Relaxed structures from a DFT study of NF3 adsorbed on bare monoclinic HfO2(-111)

They can include metastable forms and reference structures, such as a clean host or a free molecule. Learned potentials proposed many of the starting structures, and made any amorphous part.

A slab (F3Hf36NO72), relaxed in r2SCAN+rVV10 with the first 36 atoms held:
112
Lattice="11.8704 0 0 -4.9449 11.0328 0 0 0 26" pbc="T T F"
O 7.925 3.174 5
O 2.319 6.852 5
O -3.286 10.529 5
O 10.59 0.415 5.448
O 4.985 4.093 5.448
O -0.62 7.771 5.448
O 4.385 0.5 5.553
O -1.22 4.177 5.553
O 5.045 7.855 5.553
O 8.164 0.628 5.949
Hf 9.442 2.306 5.904
O 2.559 4.306 5.949
Hf 3.837 5.984 5.904
O -3.046 7.983 5.949
Hf -1.768 9.662 5.904
O 1.771 1.988 6.135
O 8.036 5.665 6.135
O 2.431 9.343 6.135
Hf 3.791 2.556 6.16
Hf -1.815 6.234 6.16
Hf 4.451 9.911 6.16
Hf 6.25 0.095 6.445
Hf 0.579 0.316 6.425
Hf 0.645 3.773 6.445
Hf 6.844 3.994 6.425
Hf 6.91 7.45 6.445
Hf 1.239 7.671 6.425
O 5.826 2.099 6.943
O 0.221 5.776 6.943
O 6.486 9.454 6.943
O -0.571 2.208 7.154
O 5.695 5.886 7.154
O 0.089 9.564 7.154
O 8.513 3.061 7.492
O 2.908 6.738 7.492
O -2.697 10.416 7.492
O 3.735 2.89 8.129
O -1.87 6.565 8.132
O 4.396 10.249 8.131
O 6.636 0.179 8.497
O 1.029 3.86 8.496
O 7.297 7.535 8.497
O 0.225 0.262 8.733
O 6.49 3.941 8.732
O 0.886 7.617 8.732
Hf 5.489 2.023 9.034
Hf -0.12 5.699 9.033
Hf 6.145 9.379 9.032
O 4.218 0.429 9.209
O -1.391 4.107 9.207
O 4.875 7.785 9.198
Hf -0.286 2.238 9.274
Hf 5.978 5.916 9.274
Hf 0.374 9.591 9.274
Hf 8.536 3.532 9.503
Hf 2.934 7.218 9.5
Hf -2.671 10.892 9.499
O 9.645 1.669 9.577
O 4.036 5.351 9.574
O -1.571 9.023 9.567
Hf 8.369 0.08 9.746
Hf 2.765 3.756 9.738
Hf -2.839 7.431 9.742
O 1.763 1.837 10.041
O 8.027 5.511 10.046
O 2.424 9.195 10.044
O 7.223 1.919 10.277
O 1.615 5.597 10.278
O -3.99 9.273 10.279
O 4.51 2.896 10.631
O -1.085 6.568 10.645
O 5.175 10.24 10.643
O -0.255 2.715 11.283
O 6.003 6.394 11.284
O 0.387 10.031 11.288
O 8.819 3.562 11.633
O 3.215 7.249 11.621
O -2.386 10.922 11.62
O 8.027 0.002 11.838
O 2.427 3.678 11.83
O -3.179 7.353 11.831
Hf 7.674 5.458 12.346
Hf 2.005 5.684 12.331
Hf -3.601 9.356 12.33
Hf 1.411 1.781 12.351
Hf 7.611 2.003 12.353
Hf 2.068 9.138 12.355
O 0.223 0.108 12.641
Hf 4.456 3.216 12.601
O 6.472 3.789 12.629
Hf -1.141 6.897 12.616
Hf 5.128 10.573 12.612
O 5.669 1.459 12.744
O 0.882 7.465 12.668
O 0.089 5.148 12.822
O 6.358 8.822 12.834
Hf -1.183 3.47 12.868
Hf 5.076 7.145 12.873
Hf -0.536 10.823 12.862
O 9.51 1.58 13.206
O 3.865 5.28 13.225
O -1.741 8.95 13.229
O 3.266 1.683 13.335
O -2.336 5.361 13.326
O 3.93 9.037 13.332
O 0.333 2.604 13.777
O 6.592 6.271 13.777
O 0.995 9.983 13.779
N 7.359 2.26 14.947
F 6.131 2.637 15.434
F 8.189 3.228 15.462
F 7.655 1.166 15.694

A slab (F3Hf36NO72), relaxed in r2SCAN+rVV10 with the first 36 atoms held:
112
Lattice="11.8704 0 0 -4.9449 11.0328 0 0 0 26" pbc="T T F"
O 7.925 3.174 5
O 2.319 6.852 5
O -3.286 10.529 5
O 10.59 0.415 5.448
O 4.985 4.093 5.448
O -0.62 7.771 5.448
O 4.385 0.5 5.553
O -1.22 4.177 5.553
O 5.045 7.855 5.553
O 8.164 0.628 5.949
Hf 9.442 2.306 5.904
O 2.559 4.306 5.949
Hf 3.837 5.984 5.904
O -3.046 7.983 5.949
Hf -1.768 9.662 5.904
O 1.771 1.988 6.135
O 8.036 5.665 6.135
O 2.431 9.343 6.135
Hf 3.791 2.556 6.16
Hf -1.815 6.234 6.16
Hf 4.451 9.911 6.16
Hf 6.25 0.095 6.445
Hf 0.579 0.316 6.425
Hf 0.645 3.773 6.445
Hf 6.844 3.994 6.425
Hf 6.91 7.45 6.445
Hf 1.239 7.671 6.425
O 5.826 2.099 6.943
O 0.221 5.776 6.943
O 6.486 9.454 6.943
O -0.571 2.208 7.154
O 5.695 5.886 7.154
O 0.089 9.564 7.154
O 8.513 3.061 7.492
O 2.908 6.738 7.492
O -2.697 10.416 7.492
O 3.737 2.894 8.131
O -1.87 6.571 8.131
O 4.397 10.246 8.131
O 6.637 0.181 8.496
O 1.03 3.858 8.497
O 7.298 7.537 8.497
O 0.226 0.262 8.734
O 6.491 3.94 8.734
O 0.885 7.618 8.733
Hf 5.486 2.023 9.032
Hf -0.122 5.704 9.037
Hf 6.148 9.377 9.033
O 4.213 0.431 9.193
O -1.391 4.107 9.201
O 4.875 7.785 9.198
Hf -0.287 2.239 9.273
Hf 5.98 5.917 9.274
Hf 0.373 9.595 9.274
Hf 8.538 3.538 9.499
Hf 2.935 7.215 9.499
Hf -2.671 10.895 9.5
O 9.641 1.669 9.573
O 4.04 5.347 9.576
O -1.567 9.028 9.58
Hf 8.372 0.077 9.741
Hf 2.766 3.755 9.74
Hf -2.835 7.431 9.747
O 1.762 1.839 10.042
O 8.027 5.516 10.044
O 2.422 9.193 10.043
O 7.219 1.917 10.278
O 1.62 5.596 10.273
O -3.989 9.273 10.281
O 4.515 2.882 10.646
O -1.096 6.562 10.645
O 5.178 10.241 10.645
O -0.266 2.703 11.284
O 6.006 6.396 11.283
O 0.403 10.091 11.279
O 8.82 3.565 11.617
O 3.228 7.245 11.619
O -2.39 10.93 11.621
O 8.033 0.003 11.831
O 2.425 3.682 11.831
O -3.176 7.358 11.841
Hf 7.606 2.004 12.33
Hf 7.674 5.46 12.349
Hf 2.002 5.686 12.325
Hf 2.069 9.139 12.34
Hf -3.603 9.365 12.331
Hf 1.407 1.787 12.351
Hf 4.461 3.224 12.615
O 6.481 3.791 12.636
Hf -1.148 6.903 12.63
O 0.874 7.471 12.58
Hf 5.122 10.576 12.616
O 0.217 0.115 12.652
O 5.696 1.475 12.844
O 0.081 5.149 12.798
O 6.353 8.829 12.832
Hf -1.195 3.472 12.864
Hf 5.076 7.15 12.87
Hf -0.53 10.829 12.869
O 9.47 1.602 13.228
O 3.868 5.278 13.226
O -1.742 8.968 13.227
O 3.266 1.687 13.329
O -2.342 5.348 13.328
O 3.925 9.039 13.327
O 0.329 2.618 13.778
O 6.593 6.279 13.776
O 0.982 9.944 13.772
F -0.494 6.973 15.096
F 1.395 5.92 15.31
N 0.052 5.747 15.6
F 0.024 5.989 16.932

A slab (F3Hf36NO72), relaxed in r2SCAN+rVV10 with the first 36 atoms held:
112
Lattice="11.8704 0 0 -4.9449 11.0328 0 0 0 26" pbc="T T F"
O 7.925 3.174 5
O 2.319 6.852 5
O -3.286 10.529 5
O 10.59 0.415 5.448
O 4.985 4.093 5.448
O -0.62 7.771 5.448
O 4.385 0.5 5.553
O -1.22 4.177 5.553
O 5.045 7.855 5.553
O 8.164 0.628 5.949
Hf 9.442 2.306 5.904
O 2.559 4.306 5.949
Hf 3.837 5.984 5.904
O -3.046 7.983 5.949
Hf -1.768 9.662 5.904
O 1.771 1.988 6.135
O 8.036 5.665 6.135
O 2.431 9.343 6.135
Hf 3.791 2.556 6.16
Hf -1.815 6.234 6.16
Hf 4.451 9.911 6.16
Hf 6.25 0.095 6.445
Hf 0.579 0.316 6.425
Hf 0.645 3.773 6.445
Hf 6.844 3.994 6.425
Hf 6.91 7.45 6.445
Hf 1.239 7.671 6.425
O 5.826 2.099 6.943
O 0.221 5.776 6.943
O 6.486 9.454 6.943
O -0.571 2.208 7.154
O 5.695 5.886 7.154
O 0.089 9.564 7.154
O 8.513 3.061 7.492
O 2.908 6.738 7.492
O -2.697 10.416 7.492
O 3.735 2.892 8.132
O -1.868 6.568 8.131
O 4.397 10.248 8.131
O 6.635 0.181 8.497
O 1.033 3.858 8.498
O 7.296 7.536 8.496
O 0.226 0.263 8.734
O 6.491 3.941 8.732
O 0.885 7.616 8.734
Hf 5.482 2.026 9.037
Hf -0.117 5.699 9.033
Hf 6.146 9.378 9.032
O 4.214 0.429 9.201
O -1.39 4.108 9.199
O 4.875 7.786 9.199
Hf -0.286 2.24 9.274
Hf 5.978 5.916 9.274
Hf 0.373 9.594 9.273
Hf 8.539 3.539 9.499
Hf 2.933 7.216 9.5
Hf -2.672 10.893 9.5
O 9.643 1.67 9.576
O 4.037 5.349 9.576
O -1.569 9.024 9.574
Hf 8.371 0.077 9.74
Hf -2.839 7.431 9.741
Hf 2.773 3.751 9.75
O 1.761 1.838 10.048
O 8.026 5.516 10.043
O 2.422 9.194 10.04
O 7.223 1.919 10.276
O 1.616 5.593 10.282
O -3.991 9.271 10.278
O 4.518 2.887 10.646
O -1.089 6.562 10.645
O 5.175 10.24 10.644
O -0.264 2.717 11.284
O 6 6.39 11.284
O 0.395 10.061 11.283
O 8.821 3.57 11.62
O 3.214 7.252 11.619
O -2.391 10.919 11.617
O 8.03 0.001 11.83
O 2.432 3.68 11.845
O -3.18 7.356 11.832
Hf 1.405 1.781 12.348
Hf 7.606 2.005 12.325
Hf 7.671 5.461 12.349
Hf 2 5.687 12.332
Hf 2.067 9.14 12.349
Hf -3.604 9.358 12.329
O 0.215 0.112 12.64
Hf 4.459 3.219 12.642
O 6.485 3.788 12.65
Hf -1.145 6.898 12.616
O 0.875 7.468 12.646
Hf 5.12 10.578 12.614
O 5.69 1.468 12.815
O 0.086 5.151 12.832
O 6.352 8.83 12.829
Hf -1.192 3.472 12.872
Hf 5.072 7.153 12.869
Hf -0.533 10.823 12.868
O 9.469 1.601 13.225
O 3.859 5.298 13.236
O -1.741 8.954 13.227
O 3.259 1.665 13.326
O -2.341 5.361 13.329
O 3.926 9.041 13.328
O 0.327 2.603 13.776
O 6.591 6.285 13.775
O 0.987 9.961 13.776
N 4.761 3.286 15.208
F 5.616 4.205 15.731
F 5.184 2.113 15.786
F 3.589 3.54 15.865

A slab (F3Hf36NO72), relaxed in r2SCAN+rVV10 with the first 36 atoms held:
112
Lattice="11.8704 0 0 -4.9449 11.0328 0 0 0 26" pbc="T T F"
O 7.925 3.174 5
O 2.319 6.852 5
O -3.286 10.529 5
O 10.59 0.415 5.448
O 4.985 4.093 5.448
O -0.62 7.771 5.448
O 4.385 0.5 5.553
O -1.22 4.177 5.553
O 5.045 7.855 5.553
O 8.164 0.628 5.949
Hf 9.442 2.306 5.904
O 2.559 4.306 5.949
Hf 3.837 5.984 5.904
O -3.046 7.983 5.949
Hf -1.768 9.662 5.904
O 1.771 1.988 6.135
O 8.036 5.665 6.135
O 2.431 9.343 6.135
Hf 3.791 2.556 6.16
Hf -1.815 6.234 6.16
Hf 4.451 9.911 6.16
Hf 6.25 0.095 6.445
Hf 0.579 0.316 6.425
Hf 0.645 3.773 6.445
Hf 6.844 3.994 6.425
Hf 6.91 7.45 6.445
Hf 1.239 7.671 6.425
O 5.826 2.099 6.943
O 0.221 5.776 6.943
O 6.486 9.454 6.943
O -0.571 2.208 7.154
O 5.695 5.886 7.154
O 0.089 9.564 7.154
O 8.513 3.061 7.492
O 2.908 6.738 7.492
O -2.697 10.416 7.492
O 3.735 2.913 8.133
O -1.864 6.573 8.12
O 4.402 10.261 8.128
O 6.642 0.183 8.495
O 1.035 3.849 8.505
O 7.297 7.541 8.492
O 0.236 0.285 8.736
O 6.491 3.942 8.733
O 0.883 7.62 8.732
Hf 5.478 2.031 9.025
Hf -0.094 5.699 9.04
Hf 6.141 9.381 9.028
O 4.212 0.43 9.158
O -1.386 4.099 9.202
O 4.867 7.792 9.18
Hf -0.296 2.259 9.316
Hf 5.981 5.931 9.272
Hf 0.384 9.598 9.276
Hf 8.54 3.536 9.492
Hf 2.92 7.203 9.514
Hf -2.662 10.889 9.467
O 9.641 1.674 9.589
O 4.055 5.354 9.588
O -1.555 9.028 9.599
Hf 8.37 0.075 9.738
Hf -2.839 7.433 9.714
Hf 2.765 3.801 9.762
O 8.029 5.511 10.032
O 2.432 9.187 10.036
O 1.784 1.844 10.056
O 7.223 1.923 10.279
O 1.621 5.596 10.279
O -3.986 9.303 10.258
O 4.503 2.866 10.638
O -1.136 6.503 10.616
O 5.188 10.248 10.637
O 6.048 6.486 11.26
O 0.444 10.178 11.258
O -0.23 2.708 11.36
O 8.867 3.56 11.634
O 3.265 7.249 11.637
O -2.366 10.953 11.592
O -3.175 7.411 11.791
O 3.088 11.022 11.822
O 2.425 3.705 11.869
Hf 1.522 1.736 12.197
Hf 7.621 1.983 12.32
Hf 7.671 5.491 12.305
O 0.804 7.498 12.272
Hf 2.088 9.115 12.326
Hf -3.6 9.386 12.307
O 6.526 3.788 12.545
Hf 2.099 5.732 12.481
Hf -1.148 6.989 12.548
Hf 4.513 3.229 12.596
Hf 5.142 10.588 12.602
O 0.255 0.168 12.65
O 6.391 8.864 12.85
O 5.75 1.475 12.922
Hf -1.334 3.504 12.943
Hf 5.099 7.166 12.88
Hf -0.485 10.838 12.868
O 0.127 5.154 13.094
O 4.096 5.209 13.063
O 9.513 1.576 13.171
O -2.321 5.426 13.178
O -1.728 8.979 13.19
O 3.288 1.673 13.301
O 3.96 9.06 13.299
F 0.522 2.604 13.778
O 6.643 6.301 13.757
O 0.977 9.882 13.76
F 2.228 6.518 14.297
F -1.528 3.591 14.923
N -0.001 5.167 15.118
O 0.84 4.636 15.581

A slab (F3Hf36NO72), relaxed in r2SCAN+rVV10 with the first 36 atoms held:
112
Lattice="11.8704 0 0 -4.9449 11.0328 0 0 0 26" pbc="T T F"
O 7.925 3.174 5
O 2.319 6.852 5
O -3.286 10.529 5
O 10.59 0.415 5.448
O 4.985 4.093 5.448
O -0.62 7.771 5.448
O 4.385 0.5 5.553
O -1.22 4.177 5.553
O 5.045 7.855 5.553
O 8.164 0.628 5.949
Hf 9.442 2.306 5.904
O 2.559 4.306 5.949
Hf 3.837 5.984 5.904
O -3.046 7.983 5.949
Hf -1.768 9.662 5.904
O 1.771 1.988 6.135
O 8.036 5.665 6.135
O 2.431 9.343 6.135
Hf 3.791 2.556 6.16
Hf -1.815 6.234 6.16
Hf 4.451 9.911 6.16
Hf 6.25 0.095 6.445
Hf 0.579 0.316 6.425
Hf 0.645 3.773 6.445
Hf 6.844 3.994 6.425
Hf 6.91 7.45 6.445
Hf 1.239 7.671 6.425
O 5.826 2.099 6.943
O 0.221 5.776 6.943
O 6.486 9.454 6.943
O -0.571 2.208 7.154
O 5.695 5.886 7.154
O 0.089 9.564 7.154
O 8.513 3.061 7.492
O 2.908 6.738 7.492
O -2.697 10.416 7.492
O 3.727 2.92 8.142
O -1.868 6.57 8.12
O 4.403 10.258 8.131
O 6.639 0.177 8.503
O 1.043 3.836 8.504
O 7.292 7.54 8.488
O 0.244 0.28 8.733
O 6.49 3.946 8.725
O 0.887 7.618 8.741
Hf -0.086 5.689 9.042
Hf 6.138 9.374 9.03
Hf 5.453 2.046 9.06
O 4.209 0.427 9.166
O -1.383 4.103 9.202
O 4.864 7.794 9.201
Hf -0.287 2.251 9.272
Hf 5.984 5.925 9.262
Hf 0.385 9.596 9.271
Hf 8.534 3.542 9.474
Hf 2.915 7.187 9.525
Hf -2.66 10.882 9.467
O 9.644 1.674 9.56
O 4.062 5.36 9.597
O -1.563 9.03 9.581
Hf 8.371 0.085 9.733
Hf -2.838 7.429 9.717
Hf 2.797 3.791 9.813
O 8.022 5.514 10.037
O 1.782 1.845 10.088
O 2.443 9.184 10.052
O 7.231 1.933 10.271
O 1.624 5.582 10.277
O -3.991 9.278 10.267
O -1.139 6.531 10.604
O 5.202 10.265 10.647
O 4.496 2.866 10.673
O -0.255 2.667 11.312
O 6.046 6.491 11.251
O 0.43 10.132 11.258
O 8.883 3.567 11.585
O -2.393 10.929 11.576
O 3.222 7.225 11.676
O 8.059 0.022 11.829
O -3.168 7.377 11.819
O 2.453 3.711 11.963
Hf 1.524 1.719 12.211
Hf 7.602 2.008 12.315
Hf 7.655 5.495 12.332
Hf 2.08 9.132 12.314
Hf -3.586 9.374 12.314
O 0.794 7.515 12.384
O 6.523 3.801 12.531
Hf 1.982 5.725 12.544
Hf -1.15 6.902 12.559
Hf 5.145 10.621 12.607
O 0.259 0.178 12.69
O 0.012 5.111 12.712
O 5.735 1.445 12.827
Hf 4.506 3.2 12.789
Hf -1.294 3.518 12.778
Hf 5.1 7.231 12.819
O 6.384 8.895 12.843
Hf -0.503 10.806 12.871
O 9.504 1.654 13.238
O 4.058 5.318 13.229
O -1.734 8.977 13.198
O 3.244 1.573 13.294
O -2.371 5.346 13.31
O 3.958 9.082 13.294
F 0.361 2.638 13.789
O 6.615 6.345 13.753
O 1.002 9.913 13.76
F 1.888 6.146 14.453
F 4.799 3.225 14.8
N 4.547 5.179 15.272
O 3.674 5.232 15.936
